Relaxed structures: Pnma ZrGe(001) on P21/m MoTe2(001)

5 cells of ZrGe(001) on 6 of MoTe2(001), with [100] along [010]; the film is strained by −1.2% and −2.7% in the plane and +1.2% along its normal. The learned potential PET-MAD placed the film on the substrate, for up to three pairs of terminations. DFT then relaxed up to 6 Å on each side of the interface, with the rest of the substrate held and the rest of the film rigid, and the same atoms of each slab alone.

The interface (50 Ge, 24 Mo, 48 Te and 50 Zr atoms), relaxed in r2SCAN+rVV10:
172
Lattice="6.9945 0 0 0 18.9923 0 0 0 40.32" pbc="T T F"
Te 0.879 5.041 7.383
Te 4.376 5.041 7.383
Te 0.879 11.372 7.383
Te 4.376 11.372 7.383
Te 0.879 17.703 7.383
Te 4.376 17.703 7.383
Te 2.625 1.897 7.953
Te 6.122 1.897 7.953
Te 2.625 8.228 7.953
Te 6.122 8.228 7.953
Te 2.625 14.559 7.953
Te 6.122 14.559 7.953
Mo 2.627 4.376 9.333
Mo 6.124 4.376 9.333
Mo 2.627 10.707 9.333
Mo 6.124 10.707 9.333
Mo 2.627 17.038 9.333
Mo 6.124 17.038 9.333
Mo 0.874 0.332 9.533
Mo 4.371 0.332 9.533
Mo 0.874 6.663 9.533
Mo 4.371 6.663 9.533
Mo 0.874 12.994 9.533
Mo 4.371 12.994 9.533
Te 0.876 2.803 10.882
Te 4.373 2.803 10.882
Te 0.876 9.134 10.882
Te 4.373 9.134 10.882
Te 0.876 15.465 10.882
Te 4.373 15.465 10.882
Te 2.623 5.999 11.482
Te 6.12 5.999 11.482
Te 2.623 12.33 11.482
Te 6.12 12.33 11.482
Te 2.623 18.66 11.482
Te 6.12 18.66 11.482
Te 6.119 3.236 14.335
Te 6.109 9.746 14.317
Te 2.547 3.231 14.359
Te 2.606 9.738 14.353
Te 2.57 16.017 14.588
Te 6.146 16.023 14.565
Te 0.858 6.476 14.871
Te 4.336 6.478 14.859
Te 0.857 12.82 14.975
Te 0.847 0.065 15.059
Te 4.336 0.19 15.133
Te 4.355 12.918 15.089
Mo 4.356 3.988 16.191
Mo 0.809 4.013 16.303
Mo 0.826 10.302 16.325
Mo 4.392 10.33 16.302
Mo 2.607 8.043 16.413
Mo 6.098 8.004 16.359
Mo 4.368 16.661 16.459
Mo 2.412 1.708 16.576
Mo 6.247 1.697 16.556
Mo 2.419 14.31 16.648
Mo 6.282 14.309 16.623
Mo 0.844 16.651 16.605
Te 2.616 5.578 17.701
Te 6.033 5.581 17.816
Te 2.615 11.791 17.884
Te 6.097 11.787 17.977
Te 2.679 18.264 18.035
Te 6.091 18.258 18.087
Te 4.334 2.434 18.312
Te 0.822 8.542 18.365
Te 4.387 8.564 18.366
Te 4.363 14.891 18.387
Te 0.799 2.514 18.572
Te 0.82 14.928 18.721
Zr 4.436 10.844 20.627
Zr 4.432 18.358 20.746
Zr 4.456 6.965 20.868
Ge 2.569 5.091 20.976
Ge 2.603 1.244 21.136
Zr 4.407 3.179 21.084
Ge 2.596 8.924 21.103
Ge 2.587 12.688 21.079
Ge 2.564 16.534 21.111
Zr 4.383 14.614 21.168
Ge 6.121 1.255 21.921
Ge 6.146 5.103 21.922
Ge 6.144 8.92 21.867
Ge 6.104 12.659 21.902
Ge 6.12 16.535 21.936
Zr 1.075 3.172 22.14
Zr 1.038 14.597 22.096
Zr 1.113 7.009 22.228
Zr 1.11 10.797 22.271
Zr 1.094 18.4 22.306
Zr 3.556 1.306 23.71
Ge 5.482 3.207 23.744
Zr 3.53 5.107 23.662
Ge 5.477 7.003 23.678
Zr 3.56 8.9 23.658
Ge 5.472 10.8 23.653
Zr 3.541 12.694 23.695
Zr 3.546 16.502 23.706
Ge 5.474 18.398 23.695
Ge 5.486 14.597 23.765
Ge 1.937 3.208 24.791
Ge 1.958 7.017 24.827
Ge 1.966 10.785 24.842
Ge 1.927 14.593 24.772
Zr 0.007 1.3 24.949
Zr 0.008 5.118 24.936
Zr 6.988 8.907 24.924
Zr 0.005 12.679 24.939
Zr 0.009 16.509 24.95
Ge 1.965 18.401 24.86
Zr 4.568 3.208 26.358
Zr 4.568 7.007 26.358
Zr 4.568 10.805 26.358
Zr 4.568 14.604 26.358
Zr 4.568 18.402 26.358
Ge 2.632 1.306 26.488
Ge 2.632 5.104 26.488
Ge 2.632 8.903 26.488
Ge 2.632 12.701 26.488
Ge 2.632 16.5 26.488
Ge 6.129 1.305 27.557
Ge 6.129 5.104 27.557
Ge 6.129 8.902 27.557
Ge 6.129 12.701 27.557
Ge 6.129 16.499 27.557
Zr 1.07 3.21 27.687
Zr 1.07 7.009 27.687
Zr 1.07 10.807 27.687
Zr 1.07 14.606 27.687
Zr 1.07 18.404 27.687
Zr 3.531 1.31 29.082
Zr 3.531 5.109 29.082
Zr 3.531 8.907 29.082
Zr 3.531 12.706 29.082
Zr 3.531 16.504 29.082
Ge 5.477 3.209 29.191
Ge 5.477 7.007 29.191
Ge 5.477 10.806 29.191
Ge 5.477 14.604 29.191
Ge 5.477 18.403 29.191
Ge 2.007 3.211 30.336
Ge 2.007 7.009 30.336
Ge 2.007 10.808 30.336
Ge 2.007 14.606 30.336
Ge 2.007 18.405 30.336
Zr 0.052 1.31 30.392
Zr 0.052 5.108 30.392
Zr 0.052 8.907 30.392
Zr 0.052 12.705 30.392
Zr 0.052 16.504 30.392
Zr 4.573 3.21 31.78
Zr 4.573 7.008 31.78
Zr 4.573 10.807 31.78
Zr 4.573 14.605 31.78
Zr 4.573 18.404 31.78
Ge 2.715 1.31 32.361
Ge 2.715 5.108 32.361
Ge 2.715 8.907 32.361
Ge 2.715 12.705 32.361
Ge 2.715 16.503 32.361
Zr 0.884 3.21 32.949
Zr 0.884 7.008 32.949
Zr 0.884 10.807 32.949
Zr 0.884 14.605 32.949
Zr 0.884 18.404 32.949
Ge 6.042 1.312 33.032
Ge 6.042 5.11 33.032
Ge 6.042 8.909 33.032
Ge 6.042 12.707 33.032
Ge 6.042 16.506 33.032

The strained slab of Pnma ZrGe(001) alone (50 Ge and 50 Zr atoms), relaxed in r2SCAN+rVV10:
100
Lattice="6.9945 0 0 0 18.9923 0 0 0 25.6" pbc="T T F"
Ge 2.461 1.35 6.728
Ge 2.461 5.148 6.728
Ge 2.461 8.947 6.728
Ge 2.461 12.745 6.728
Ge 2.461 16.544 6.728
Zr 4.312 3.249 6.852
Zr 4.312 7.048 6.852
Zr 4.312 10.846 6.852
Zr 4.312 14.645 6.852
Zr 4.312 18.443 6.852
Ge 6.119 1.35 7.598
Ge 6.119 5.149 7.598
Ge 6.119 8.947 7.597
Ge 6.119 12.745 7.598
Ge 6.119 16.544 7.597
Zr 1.042 3.249 8.056
Zr 1.042 7.048 8.056
Zr 1.042 10.846 8.056
Zr 1.042 14.645 8.056
Zr 1.042 18.443 8.056
Zr 3.481 1.35 9.399
Zr 3.481 5.149 9.399
Zr 3.481 8.947 9.399
Zr 3.481 12.745 9.399
Zr 3.481 16.544 9.399
Ge 5.405 3.249 9.509
Ge 5.405 7.048 9.509
Ge 5.405 10.846 9.509
Ge 5.405 14.645 9.509
Ge 5.405 18.443 9.509
Ge 1.909 3.249 10.636
Ge 1.909 7.047 10.636
Ge 1.909 10.846 10.636
Ge 1.909 14.644 10.636
Ge 1.909 18.443 10.636
Zr 6.933 1.35 10.702
Zr 6.933 5.149 10.702
Zr 6.933 8.947 10.702
Zr 6.933 12.746 10.702
Zr 6.933 16.544 10.702
Zr 4.516 3.251 12.136
Zr 4.516 7.05 12.136
Zr 4.516 10.848 12.136
Zr 4.516 14.646 12.136
Zr 4.516 18.445 12.136
Ge 2.58 1.348 12.266
Ge 2.58 5.147 12.266
Ge 2.58 8.945 12.266
Ge 2.58 12.744 12.266
Ge 2.58 16.542 12.266
Ge 6.077 1.348 13.335
Ge 6.077 5.147 13.335
Ge 6.077 8.945 13.335
Ge 6.077 12.743 13.335
Ge 6.077 16.542 13.335
Zr 1.017 3.253 13.464
Zr 1.017 7.052 13.464
Zr 1.017 10.85 13.464
Zr 1.017 14.649 13.464
Zr 1.017 18.447 13.464
Zr 3.479 1.353 14.86
Zr 3.479 5.151 14.86
Zr 3.479 8.95 14.86
Zr 3.479 12.748 14.86
Zr 3.479 16.547 14.86
Ge 5.425 3.252 14.968
Ge 5.425 7.05 14.968
Ge 5.425 10.848 14.968
Ge 5.425 14.647 14.968
Ge 5.425 18.445 14.968
Ge 1.955 3.254 16.114
Ge 1.955 7.052 16.114
Ge 1.955 10.851 16.114
Ge 1.955 14.649 16.114
Ge 1.955 18.447 16.114
Zr 0 1.353 16.17
Zr 0 5.151 16.17
Zr 0 8.95 16.17
Zr 0 12.748 16.17
Zr 0 16.547 16.17
Zr 4.521 3.252 17.558
Zr 4.521 7.051 17.558
Zr 4.521 10.849 17.558
Zr 4.521 14.648 17.558
Zr 4.521 18.446 17.558
Ge 2.663 1.352 18.139
Ge 2.663 5.151 18.139
Ge 2.663 8.949 18.139
Ge 2.663 12.748 18.139
Ge 2.663 16.546 18.139
Zr 0.831 3.253 18.727
Zr 0.831 7.051 18.727
Zr 0.831 10.85 18.727
Zr 0.831 14.648 18.727
Zr 0.831 18.447 18.727
Ge 5.99 1.355 18.81
Ge 5.99 5.153 18.81
Ge 5.99 8.951 18.81
Ge 5.99 12.75 18.81
Ge 5.99 16.548 18.81

The interface (50 Ge, 24 Mo, 48 Te and 50 Zr atoms), relaxed in r2SCAN+rVV10:
172
Lattice="6.9945 0 0 0 18.9923 0 0 0 40.32" pbc="T T F"
Te 2.623 3.628 7.378
Te 6.12 3.628 7.378
Te 2.623 9.959 7.378
Te 6.12 9.959 7.378
Te 2.623 16.29 7.378
Te 6.12 16.29 7.378
Te 0.874 0.441 7.951
Te 4.371 0.441 7.951
Te 0.874 6.771 7.951
Te 4.371 6.771 7.951
Te 0.874 13.102 7.951
Te 4.371 13.102 7.951
Mo 0.876 4.297 9.327
Mo 4.373 4.297 9.327
Mo 0.876 10.628 9.327
Mo 4.373 10.628 9.327
Mo 0.876 16.959 9.327
Mo 4.373 16.959 9.327
Mo 2.621 2.01 9.53
Mo 6.118 2.01 9.53
Mo 2.621 8.34 9.53
Mo 6.118 8.34 9.53
Mo 2.621 14.671 9.53
Mo 6.118 14.671 9.53
Te 2.616 5.863 10.877
Te 6.113 5.863 10.877
Te 2.616 12.194 10.877
Te 6.113 12.194 10.877
Te 2.616 18.525 10.877
Te 6.113 18.525 10.877
Te 0.874 2.672 11.48
Te 4.372 2.672 11.48
Te 0.874 9.003 11.48
Te 4.372 9.003 11.48
Te 0.874 15.334 11.48
Te 4.372 15.334 11.48
Te 0.858 18.91 14.296
Te 4.355 18.911 14.335
Te 0.888 6.406 14.376
Te 4.296 6.408 14.402
Te 0.903 12.622 14.55
Te 4.327 12.626 14.573
Te 2.612 3.216 14.881
Te 6.089 3.213 14.853
Te 2.605 15.847 14.955
Te 6.093 9.469 15.143
Te 2.602 9.6 15.051
Te 6.106 15.76 15.06
Mo 6.111 5.681 16.231
Mo 0.849 1.666 16.344
Mo 6.144 18.335 16.287
Mo 2.569 18.364 16.3
Mo 4.365 1.627 16.397
Mo 2.566 5.654 16.36
Mo 6.126 12.003 16.455
Mo 1.024 7.981 16.575
Mo 4.154 7.971 16.593
Mo 2.596 12.021 16.59
Mo 1.02 14.358 16.595
Mo 4.188 14.356 16.619
Te 4.382 4.077 17.735
Te 0.789 4.073 17.846
Te 4.351 16.875 17.849
Te 4.427 10.418 18.031
Te 0.847 16.884 17.961
Te 0.857 10.424 18.082
Te 2.574 1.113 18.343
Te 6.09 7.264 18.318
Te 6.139 1.106 18.355
Te 6.114 13.781 18.38
Te 2.554 7.174 18.61
Te 2.574 13.764 18.689
Zr 6.216 17.934 20.638
Zr 6.201 10.428 20.733
Zr 6.235 2.838 20.802
Ge 4.345 4.706 20.976
Ge 4.373 0.879 21.089
Zr 6.174 6.621 21.092
Ge 4.372 8.555 21.126
Ge 4.334 12.254 21.101
Ge 4.352 16.097 21.053
Zr 6.158 14.177 21.15
Ge 0.921 0.884 21.844
Ge 0.918 4.691 21.904
Ge 0.893 8.548 21.911
Ge 0.898 12.254 21.922
Ge 0.889 16.126 21.897
Zr 2.836 6.625 22.105
Zr 2.813 14.189 22.092
Zr 2.886 2.789 22.219
Zr 2.863 10.392 22.296
Zr 2.883 17.998 22.25
Zr 5.333 0.902 23.642
Ge 0.249 17.995 23.638
Ge 0.254 2.799 23.652
Zr 5.303 4.694 23.652
Ge 0.261 6.595 23.735
Zr 5.326 8.497 23.701
Ge 0.251 10.397 23.684
Zr 5.317 12.295 23.691
Zr 5.311 16.101 23.677
Ge 0.262 14.198 23.751
Ge 3.731 2.784 24.815
Ge 3.705 6.592 24.769
Ge 3.736 10.395 24.848
Ge 3.699 14.202 24.763
Ge 3.737 18.011 24.826
Zr 1.765 0.898 24.908
Zr 1.78 4.683 24.922
Zr 1.78 8.504 24.936
Zr 1.78 12.288 24.936
Zr 1.777 16.118 24.925
Zr 6.339 2.803 26.344
Zr 6.339 6.601 26.344
Zr 6.339 10.4 26.344
Zr 6.339 14.198 26.344
Zr 6.339 17.997 26.344
Ge 4.403 0.9 26.473
Ge 4.403 4.699 26.473
Ge 4.403 8.497 26.473
Ge 4.403 12.296 26.473
Ge 4.403 16.094 26.473
Ge 0.906 0.9 27.542
Ge 0.906 4.699 27.542
Ge 0.906 8.497 27.542
Ge 0.906 12.295 27.542
Ge 0.906 16.094 27.542
Zr 2.841 2.805 27.672
Zr 2.841 6.604 27.672
Zr 2.841 10.402 27.672
Zr 2.841 14.2 27.672
Zr 2.841 17.999 27.672
Zr 5.302 0.905 29.068
Zr 5.302 4.703 29.068
Zr 5.302 8.502 29.068
Zr 5.302 12.3 29.068
Zr 5.302 16.099 29.068
Ge 0.253 2.803 29.176
Ge 0.253 6.602 29.176
Ge 0.253 10.4 29.176
Ge 0.253 14.199 29.176
Ge 0.253 17.997 29.176
Ge 3.778 2.805 30.321
Ge 3.778 6.604 30.321
Ge 3.778 10.402 30.321
Ge 3.778 14.201 30.321
Ge 3.778 17.999 30.321
Zr 1.823 0.904 30.378
Zr 1.823 4.703 30.378
Zr 1.823 8.501 30.378
Zr 1.823 12.3 30.378
Zr 1.823 16.098 30.378
Zr 6.344 2.804 31.765
Zr 6.344 6.603 31.765
Zr 6.344 10.401 31.765
Zr 6.344 14.2 31.765
Zr 6.344 17.998 31.765
Ge 4.486 0.904 32.347
Ge 4.486 4.703 32.347
Ge 4.486 8.501 32.347
Ge 4.486 12.3 32.347
Ge 4.486 16.098 32.347
Zr 2.654 2.804 32.934
Zr 2.654 6.603 32.934
Zr 2.654 10.401 32.934
Zr 2.654 14.2 32.934
Zr 2.654 17.998 32.934
Ge 0.818 0.906 33.017
Ge 0.818 4.705 33.017
Ge 0.818 8.503 33.017
Ge 0.818 12.302 33.017
Ge 0.818 16.1 33.017
